Relaxed structures: Pt(001) on La2O3(0001) (A-type sesquioxide structure)

The metal film is strained to fit the substrate, and the learned potential PET-MAD placed it. DFT then relaxed the substrate's upper half and the film's two nearest planes, with the rest of the film rigid.

The strained film alone (60 Pt atoms), relaxed in r2SCAN+rVV10:
60
Lattice="7.8573 0 0 0 13.6093 0 0 0 29.8505" pbc="T T F"
Pt 4.848 0.251 17.905
Pt 4.847 2.975 17.908
Pt 4.845 5.687 17.907
Pt 4.846 8.409 17.907
Pt 4.847 11.136 17.901
Pt 2.454 1.609 18.17
Pt 7.247 1.611 18.171
Pt 2.439 4.328 18.173
Pt 7.25 4.331 18.171
Pt 2.446 7.056 18.172
Pt 7.249 7.054 18.171
Pt 2.457 9.777 18.167
Pt 7.233 9.775 18.169
Pt 2.456 12.499 18.169
Pt 7.236 12.499 18.17
Pt 0.918 0.247 20.107
Pt 0.918 2.97 20.111
Pt 0.917 5.695 20.113
Pt 0.917 8.418 20.108
Pt 0.919 11.137 20.102
Pt 3.537 0.248 20.288
Pt 6.158 0.251 20.283
Pt 3.537 2.971 20.284
Pt 6.158 2.973 20.284
Pt 3.536 5.694 20.283
Pt 6.157 5.695 20.284
Pt 3.535 8.415 20.286
Pt 6.156 8.415 20.284
Pt 3.537 11.136 20.284
Pt 6.158 11.139 20.287
Pt 2.228 1.611 22.295
Pt 4.847 1.611 22.295
Pt 7.466 1.611 22.295
Pt 2.228 4.333 22.295
Pt 4.847 4.333 22.295
Pt 7.466 4.333 22.295
Pt 2.228 7.055 22.295
Pt 4.847 7.055 22.295
Pt 7.466 7.055 22.295
Pt 2.228 9.777 22.295
Pt 4.847 9.777 22.295
Pt 7.466 9.777 22.295
Pt 2.228 12.499 22.295
Pt 4.847 12.499 22.295
Pt 7.466 12.499 22.295
Pt 0.918 0.251 24.258
Pt 3.537 0.251 24.258
Pt 6.157 0.251 24.258
Pt 0.918 2.973 24.258
Pt 3.537 2.973 24.258
Pt 6.157 2.973 24.258
Pt 0.918 5.694 24.258
Pt 3.537 5.694 24.258
Pt 6.157 5.694 24.258
Pt 0.918 8.416 24.258
Pt 3.537 8.416 24.258
Pt 6.157 8.416 24.258
Pt 0.918 11.138 24.258
Pt 3.537 11.138 24.258
Pt 6.157 11.138 24.258

The substrate's slab alone (32 La and 48 O atoms), relaxed in r2SCAN+rVV10:
80
Lattice="7.8573 0 0 0 13.6093 0 0 0 29.8505" pbc="T T F"
O 0.005 2.272 5.5
O 3.934 2.272 5.5
O 1.97 5.675 5.5
O 5.899 5.675 5.5
O 0.005 9.077 5.5
O 3.934 9.077 5.5
O 1.97 12.479 5.5
O 5.899 12.479 5.5
La 1.982 1.147 6.103
La 5.91 1.147 6.103
La 0.017 4.549 6.103
La 3.946 4.549 6.103
La 1.982 7.951 6.103
La 5.91 7.951 6.103
La 0.017 11.354 6.103
La 3.946 11.354 6.103
O 1.945 3.388 7.606
O 5.874 3.388 7.606
O 3.91 6.79 7.606
O 7.838 6.79 7.606
O 1.945 10.192 7.606
O 5.874 10.192 7.606
O 3.91 13.595 7.606
O 7.838 13.595 7.606
La 0.004 2.271 9.084
La 3.933 2.271 9.084
La 1.968 5.673 9.084
La 5.897 5.673 9.084
La 0.004 9.076 9.084
La 3.933 9.076 9.084
La 1.968 12.478 9.084
La 5.897 12.478 9.084
O 1.964 1.134 9.743
O 5.893 1.134 9.743
O 0 4.536 9.743
O 3.929 4.536 9.743
O 1.964 7.939 9.743
O 5.893 7.939 9.743
O 0 11.341 9.743
O 3.929 11.341 9.743
O 0 2.268 11.527
O 3.929 2.268 11.527
O 1.964 5.671 11.527
O 5.893 5.671 11.527
O 0 9.073 11.527
O 3.929 9.073 11.527
O 1.964 12.475 11.527
O 5.893 12.475 11.527
La 1.965 1.132 12.184
La 5.894 1.132 12.184
La 0.001 4.534 12.184
La 3.929 4.534 12.184
La 1.965 7.937 12.184
La 5.894 7.937 12.184
La 0.001 11.339 12.184
La 3.929 11.339 12.184
O 3.924 0.007 13.665
O 7.852 0.007 13.665
O 1.959 3.409 13.665
O 5.888 3.409 13.665
O 3.924 6.812 13.665
O 7.852 6.812 13.665
O 1.959 10.214 13.665
O 5.888 10.214 13.665
La 3.927 2.256 15.169
La 7.856 2.256 15.169
La 1.963 5.658 15.169
La 5.891 5.658 15.169
La 3.927 9.061 15.169
La 7.856 9.061 15.169
La 1.963 12.463 15.169
La 5.891 12.463 15.169
O 1.961 1.128 15.774
O 5.89 1.128 15.774
O 3.925 4.53 15.774
O 7.854 4.53 15.774
O 1.961 7.933 15.774
O 5.89 7.933 15.774
O 3.925 11.335 15.774
O 7.854 11.335 15.774

The strained film alone (60 Pt atoms), relaxed in r2SCAN+rVV10:
60
Lattice="7.8573 0 0 0 13.6093 0 0 0 29.8505" pbc="T T F"
Pt 2.482 1.394 17.88
Pt 5.101 1.394 17.88
Pt 7.72 1.394 17.88
Pt 2.482 4.116 17.88
Pt 5.101 4.116 17.88
Pt 7.72 4.116 17.88
Pt 2.482 6.838 17.88
Pt 5.101 6.838 17.88
Pt 7.72 6.838 17.88
Pt 2.482 9.56 17.88
Pt 5.101 9.56 17.88
Pt 7.72 9.56 17.88
Pt 2.482 12.282 17.88
Pt 5.101 12.282 17.88
Pt 7.72 12.282 17.88
Pt 1.172 0.035 19.909
Pt 3.791 0.035 19.909
Pt 6.411 0.035 19.909
Pt 1.172 2.757 19.909
Pt 3.791 2.757 19.909
Pt 6.411 2.757 19.909
Pt 1.172 5.479 19.909
Pt 3.791 5.479 19.909
Pt 6.411 5.479 19.909
Pt 1.172 8.201 19.909
Pt 3.791 8.201 19.909
Pt 6.411 8.201 19.909
Pt 1.172 10.922 19.909
Pt 3.791 10.922 19.909
Pt 6.411 10.922 19.909
Pt 2.482 1.398 21.958
Pt 5.101 1.398 21.958
Pt 7.72 1.398 21.958
Pt 2.482 4.12 21.958
Pt 5.101 4.12 21.958
Pt 7.72 4.12 21.958
Pt 2.482 6.842 21.958
Pt 5.101 6.842 21.958
Pt 7.72 6.842 21.958
Pt 2.482 9.564 21.958
Pt 5.101 9.564 21.958
Pt 7.72 9.564 21.958
Pt 2.482 12.286 21.958
Pt 5.101 12.286 21.958
Pt 7.72 12.286 21.958
Pt 1.172 0.037 23.921
Pt 3.791 0.037 23.921
Pt 6.41 0.037 23.921
Pt 1.172 2.759 23.921
Pt 3.791 2.759 23.921
Pt 6.41 2.759 23.921
Pt 1.172 5.481 23.921
Pt 3.791 5.481 23.921
Pt 6.41 5.481 23.921
Pt 1.172 8.203 23.921
Pt 3.791 8.203 23.921
Pt 6.41 8.203 23.921
Pt 1.172 10.925 23.921
Pt 3.791 10.925 23.921
Pt 6.41 10.925 23.921
